Relaxed surfaces of YSc3O6 (Ia-3)

Miller indices refer to the conventional cell with roughly a = 10.0 Å. A slab's termination, or an adsorbate's site, needn't be the most stable one. Unless it was free, the lattice is the bulk crystal's, which may come from another functional.

A (332) slab (120 O, 60 Sc and 20 Y atoms), relaxed in r2SCAN with the first 79 atoms held:
200
Lattice="14.1863 0 0 0 16.6349 0 0 0 26.828" pbc="T T F"
Sc 5.32 4.056 11.313
Sc 12.413 4.056 11.313
Sc 1.988 3.689 11.378
O 14.068 13.117 11.427
O 5.534 16.413 11.387
Sc 7.308 0.848 11.523
O 0.21 4.751 11.515
O 5.316 7.861 11.508
O 8.753 8.062 11.473
O 8.862 16.056 11.451
O 3.429 5.213 11.622
Y 3.547 0.756 11.718
Y 10.64 0.756 11.718
O 10.43 4.654 11.721
O 10.849 13.493 11.715
O 3.665 12.934 11.814
Sc 13.971 0.664 11.912
O 1.777 10.286 11.927
O 6.884 13.396 11.921
O 1.56 1.734 12.048
O 12.417 2.091 11.985
O 7.211 5.031 12.009
O 12.527 10.085 11.963
Sc 1.773 14.091 12.123
Sc 8.866 14.091 12.123
Sc 5.105 14.458 12.058
O 8.98 2.192 12.163
O 5.106 10.465 12.243
Sc 12.628 14.275 12.447
Sc 10.855 11.434 12.593
O 10.967 7.246 12.812
O 13.859 7.243 12.82
Y 0 11.342 12.787
Y 7.093 11.342 12.787
O 0.328 15.441 12.755
O 3.219 15.438 12.762
Sc 3.331 11.25 12.982
Sc 1.558 8.409 13.127
O 9.08 12.219 13.331
O 5.206 3.857 13.411
O 12.627 4.315 13.526
Sc 9.082 8.226 13.516
Sc 5.32 8.593 13.452
Sc 12.413 8.593 13.452
O 6.975 1.018 13.566
O 1.769 3.958 13.589
O 12.409 12.398 13.647
O 1.659 12.599 13.611
Sc 0.215 5.385 13.662
O 7.303 9.288 13.653
O 10.522 9.75 13.761
O 3.756 1.395 13.853
Y 3.547 5.293 13.856
Y 10.64 5.293 13.856
O 3.337 9.191 13.859
O 10.758 0.836 13.952
O 13.977 1.298 14.059
Sc 6.878 5.201 14.051
O 5.324 6.628 14.124
O 0.118 9.567 14.147
O 5.434 14.622 14.102
O 8.871 14.823 14.066
Sc 12.198 2.36 14.197
O 8.653 6.271 14.187
Sc 1.773 1.993 14.261
Sc 8.866 1.993 14.261
O 1.887 6.729 14.302
O 12.199 15.002 14.382
Sc 5.535 2.177 14.586
Sc 3.762 15.971 14.731
O 7.421 3.343 14.893
O 10.312 3.34 14.901
Y 0 15.879 14.926
Y 7.093 15.879 14.926
O 3.874 11.783 14.951
O 6.766 11.779 14.958
Sc 10.425 15.787 15.12
Sc 8.651 12.946 15.266
O 1.987 0.121 15.47
O 12.382 1.058 7.734
O 1.685 0.945 7.77
O 5.082 1.385 8.152
Y 14.177 2.207 8.495
Sc 10.945 2.258 8.533
Y 7.06 2.237 8.559
O 13.899 14.738 8.581
O 10.805 14.826 8.649
Sc 3.191 1.916 8.779
O 9.061 2.975 8.867
Sc 1.345 15.95 8.95
Sc 12.358 16.085 9.038
O 7.36 0.165 9.202
O 12.651 11.786 9.225
O 1.704 3.271 9.329
O 1.706 11.522 9.282
O 5.298 11.543 9.281
Sc 5.299 16.237 9.316
O 12.372 3.207 9.414
O 7.116 8.712 9.367
Sc 0.181 12.909 9.439
Sc 9.129 15.708 9.394
O 10.475 0.621 9.541
O 3.299 0.023 9.645
O 10.731 8.539 9.648
O 3.714 8.887 9.576
Y 3.522 12.696 9.627
Y 10.782 12.872 9.6
O 5.272 14.259 9.719
O 14.055 8.896 9.757
O 8.613 13.743 9.825
O 0.033 0.511 9.872
O 5.339 5.567 9.876
O 8.888 5.723 9.864
Sc 6.824 12.727 9.935
Sc 1.816 9.535 10.042
Sc 12.226 9.861 9.972
O 1.933 14.241 10.02
Sc 8.903 9.457 10.11
Sc 5.541 9.705 10.179
O 12.238 5.965 10.316
Y 7.101 6.775 10.44
Sc 3.869 6.954 10.527
O 6.778 2.638 10.591
O 10.32 10.978 10.623
O 3.914 2.645 10.698
Sc 10.461 6.711 10.737
Y 14.105 6.835 10.674
O 7.521 10.991 10.662
Sc 8.726 3.985 10.879
O 1.981 7.651 11.191
O 12.28 15.915 11.262
O 12.325 8.423 15.564
O 5.564 8.853 15.637
Sc 2.059 12.733 15.616
Sc 5.324 13.118 15.562
Sc 12.387 13.135 15.574
O 8.741 0.5 15.725
O 14.133 5.462 15.705
O 5.31 0.276 15.769
O 8.831 8.445 15.827
Sc 7.315 9.889 15.816
O 0.228 13.778 15.799
O 10.86 6.05 15.92
O 3.421 14.302 15.919
O 3.765 5.252 16.029
Y 3.604 9.735 16.129
Y 10.627 9.744 16.055
O 10.43 13.746 16.056
O 12.555 2.605 16.208
O 1.688 2.678 16.198
Sc 5.061 6.855 16.158
O 6.82 5.827 16.298
Sc 8.866 6.435 16.261
Sc 13.966 9.596 16.258
O 1.582 10.786 16.33
O 12.355 11.204 16.313
O 7.239 14.107 16.272
O 8.993 11.281 16.369
O 5.175 2.889 16.52
Sc 1.833 6.474 16.494
Sc 12.783 6.603 16.615
O 3.364 7.744 16.85
Sc 10.869 3.94 16.97
O 0.306 7.823 16.986
O 13.757 16.252 17.03
Sc 3.219 3.54 17.13
Y 7.212 3.699 17.053
O 10.951 16.306 17.064
Y 0.01 3.817 17.342
O 9.055 4.748 17.407
Sc 1.501 0.85 17.522
Sc 12.38 1.168 17.552
O 5.174 13.012 17.61
Sc 9.088 0.728 17.718
Sc 5.292 1.021 17.666
O 1.863 4.89 17.826
O 12.409 5.007 17.813
O 7.006 10.165 17.826
Sc 0.252 14.459 17.757
O 1.839 13.026 17.928
O 7.256 1.684 17.959
O 10.544 2.13 18.006
O 12.662 13.508 17.961
O 3.388 1.635 18.075
Y 3.552 14.557 18.079
O 10.609 10.006 18.221
Y 10.576 14.388 18.154
O 3.723 10.638 18.28
Sc 1.7 11.11 18.302
Sc 12.119 11.423 18.345
Sc 6.951 14.342 18.275
O 14.122 1.87 18.366
O 13.971 10.586 18.447
Sc 8.912 11.194 18.404
O 1.775 15.68 18.441
O 5.409 15.697 18.433
O 8.653 15.47 18.484
Sc 5.689 11.36 18.578
O 10.335 12.452 18.994
O 7.298 12.507 19.143

A (110) slab (48 O, 24 Sc and 8 Y atoms), relaxed in r2SCAN with the first 34 atoms held:
80
Lattice="8.6873 0 0 -2.8958 8.1905 0 0 0 28.2557" pbc="T T F"
O -0.417 2.111 11.406
Y 4.344 0 11.524
Y -1.448 4.095 11.524
O 6.209 6.08 11.642
Sc 1.624 1.923 11.739
O 3.848 2.173 11.734
O 6.558 0.053 11.852
O 3.848 5.238 13.084
Sc -1.272 7.042 13.082
O 6.209 3.001 13.184
Sc 7.415 1.272 13.297
O 1.943 3.316 13.293
O -0.417 4.985 13.302
Sc 1.624 5.367 13.297
O 0.76 0.711 13.411
Sc 4.168 3.196 13.513
O 0.76 7.422 13.511
O 6.551 0.058 14.743
Sc 7.064 4.219 14.856
O -2.129 6.4 14.861
O 3.662 1.738 14.953
Y 1.448 2.048 15.071
Y 4.344 6.143 15.071
O -0.766 2.358 15.189
O 2.129 5.886 15.28
Sc 1.624 8.066 15.286
O 5.032 4.038 15.398
Sc 7.415 0.9 16.629
O -0.76 4.864 16.63
O 2.136 3.384 16.73
O 0.952 0.779 16.848
Sc 4.168 2.823 16.844
Sc -1.624 6.918 16.844
O 0.417 7.301 16.84
O 0.789 4.111 7.731
O 3.676 2.182 7.766
O 6.385 5.56 7.894
Sc 4.079 0.19 7.99
Y 1.431 2.068 8.016
Y 4.368 6.189 8.021
O 2.203 6.624 8.016
O 7.934 1.878 8.236
Sc -1.149 4.004 8.309
O -0.713 8.113 8.358
Sc 1.632 5.043 9.364
O 5.029 0.809 9.592
O 3.821 4.914 9.628
O 5.017 7.469 9.577
Sc 4.166 2.825 9.704
Sc -1.631 6.9 9.704
O 6.201 3.2 9.803
Sc 7.085 1.214 9.933
O 1.967 2.933 9.929
O -0.404 5.2 9.854
O -0.777 8.125 11.191
O 1.963 6.016 11.285
Sc 4.141 6.277 11.314
O 5.354 1.068 16.984
Sc 1.256 5.268 17.006
O 4.819 7.04 17.08
O 7.766 1.973 18.345
O 5.084 4.052 18.316
Sc 1.306 2.179 18.405
O 2.472 6.234 18.517
Y 4.255 0.031 18.748
O 3.322 2.026 18.703
Y -1.392 4.141 18.686
O -1.961 6.309 18.789
Sc 4.532 6.058 18.94
O 0.811 4.139 18.97
Sc 4.669 3.02 20.056
O 5.424 1.046 20.209
O 0.967 1.17 20.159
Sc 7.381 1.316 20.225
Sc 1.739 5.37 20.17
O 0.322 6.87 20.353
O 4.933 7.424 20.39
Sc -1.708 7.458 20.391
O 3.575 4.683 20.512
O 6.673 3.268 20.568
